Relaxed surfaces of GeMo4Se8 (F-43m)

Miller indices refer to the conventional cell with roughly a = 10.2 Å. A slab's termination, or an adsorbate's site, needn't be the most stable one. Unless it was free, the lattice is the bulk crystal's, which may come from another functional.

A (100) slab (2 Ge, 8 Mo and 16 Se atoms), relaxed in r2SCAN+rVV10:
26
Lattice="7.2117 0 0 0 7.2117 0 0 0 22.4669" pbc="T T F"
Se 1.675 3.606 7.238
Se 5.536 3.606 7.238
Se 2.036 0 7.282
Se 5.176 0 7.282
Mo 3.606 2.172 7.804
Mo 3.606 5.04 7.804
Ge 0 0 8.594
Mo 2.161 3.606 9.696
Mo 5.051 3.606 9.696
Se 0 1.973 10.059
Se 0 5.239 10.059
Se 3.606 1.66 10.157
Se 3.606 5.552 10.157
Se 1.946 0 12.31
Se 5.266 0 12.31
Se 1.633 3.606 12.408
Se 5.579 3.606 12.408
Mo 0 1.445 12.771
Mo 0 5.767 12.771
Ge 3.606 3.606 13.873
Mo 1.434 0 14.662
Mo 5.778 0 14.662
Se 3.606 1.57 15.185
Se 0 1.931 15.229
Se 0 5.281 15.229
Se 3.606 5.642 15.185

A (511) slab (6 Ge, 24 Mo and 48 Se atoms), relaxed in r2SCAN+rVV10 with the first 34 atoms held:
78
Lattice="7.2117 0 0 -3.6058 18.7365 0 0 0 27.6195" pbc="T T F"
Se 0 6.055 11.407
Se 3.606 6.375 11.5
Mo -1.419 8.054 11.569
Mo 1.419 8.054 11.569
Ge 3.606 11.797 11.585
Mo 0 16.905 11.988
Se 1.971 0.379 12.207
Se 5.241 0.379 12.207
Se 3.606 9.521 12.39
Se 0 9.842 12.478
Mo 3.606 2.378 13.178
Se 1.638 3.848 13.191
Se 5.574 3.848 13.191
Se 0 12.995 13.37
Ge 0 0 13.548
Se 3.606 13.314 13.463
Mo -1.419 14.994 13.532
Mo 1.419 14.994 13.532
Mo 3.606 5.108 13.95
Se 1.971 7.319 14.17
Se 5.241 7.319 14.17
Se 3.606 16.46 14.353
Se 0 16.782 14.441
Mo 3.606 9.317 15.141
Se -1.638 10.788 15.153
Se 1.638 10.788 15.153
Se 3.606 1.198 15.333
Se 0 1.517 15.426
Mo 2.187 3.197 15.495
Mo 5.024 3.197 15.495
Ge 0 6.939 15.511
Mo 3.606 12.047 15.913
Se -1.971 14.258 16.133
Se 1.971 14.258 16.133
Se 1.974 1.976 7.264
Se 5.238 1.976 7.264
Mo 0 0.586 7.487
Mo 0 3.141 8.282
Se 1.573 5.306 8.267
Se 5.639 5.306 8.267
Se 1.951 8.741 9.215
Se 5.261 8.741 9.215
Mo 0 7.235 9.326
Se 3.606 17.795 9.345
Mo 1.448 1.127 9.628
Mo 5.763 1.127 9.628
Ge 3.606 4.912 9.555
Se 0 18.235 9.57
Mo 0 9.964 10.101
Se -1.61 12.169 10.246
Se 1.61 12.169 10.246
Se 3.606 2.622 10.399
Se 0 2.844 10.663
Se -1.947 15.607 11.18
Se 1.947 15.607 11.18
Mo 0 14.121 11.276
Se 0 4.722 16.352
Se 3.606 4.972 16.441
Se -1.697 17.757 16.995
Se 1.697 17.757 16.995
Mo 3.606 16.198 17.094
Se 3.606 8.149 17.359
Se 0 8.495 17.379
Mo 2.174 10.158 17.389
Mo 5.038 10.158 17.389
Ge 0 13.838 17.533
Mo 0 0.359 17.878
Se 1.737 2.352 18.019
Se 5.475 2.352 18.019
Se 0 11.545 18.288
Se 3.606 11.896 18.415
Se 0 15.45 19.315
Mo -2.138 17.146 19.264
Mo 2.138 17.146 19.264
Se 3.606 15.158 19.372
Ge 3.606 2.136 19.629
Se 0 18.35 20.198
Se 0 0.116 20.354

A (311) slab (4 Ge, 16 Mo and 32 Se atoms), relaxed in r2SCAN+rVV10 with the first 20 atoms held:
52
Lattice="7.2117 0 0 -3.6058 11.9592 0 0 0 27.4149" pbc="T T F"
Mo 0 10.408 11.575
Se 1.971 0.594 12.154
Se 5.241 0.594 12.154
Se 0 6.324 12.297
Se 3.606 6.625 12.441
Mo -1.419 8.27 12.784
Mo 1.419 8.27 12.784
Ge 0 0 13.415
Mo 3.606 2.406 13.44
Se 1.638 3.855 13.694
Se 5.574 3.855 13.694
Se 3.606 9.582 13.835
Se 0 9.884 13.975
Mo 3.606 4.972 14.65
Se -1.971 7.117 15.229
Se 1.971 7.117 15.229
Se 3.606 0.888 15.372
Se 0 1.189 15.516
Mo 2.187 2.834 15.86
Mo 5.024 2.834 15.86
Mo 0 1.562 7.528
Se 1.974 2.969 7.533
Se 5.237 2.969 7.533
Mo 0 3.951 8.727
Se -1.578 6.085 9.068
Se 1.578 6.085 9.068
Se 3.606 11.715 9.114
Se 3.606 0.155 9.406
Mo 1.448 1.75 9.731
Mo 5.764 1.75 9.731
Ge 3.606 5.497 10.289
Mo 0 7.805 10.425
Se -1.956 9.272 10.573
Se 1.956 9.272 10.573
Se 3.606 3.101 10.736
Se 0 3.277 11.031
Ge 0 6.482 16.51
Mo 3.606 8.871 16.492
Se -1.705 10.432 16.644
Se 1.705 10.432 16.644
Se 0 4.164 16.958
Se 3.606 4.441 17.084
Mo 3.606 11.615 17.753
Se 1.747 1.577 18.211
Se 5.465 1.577 18.211
Se 0 7.78 18.538
Se 3.606 7.478 18.571
Mo -2.132 9.454 18.781
Mo 2.132 9.454 18.781
Ge 3.606 1.121 19.783
Se 0 10.506 19.894
Se 3.606 10.946 20.148
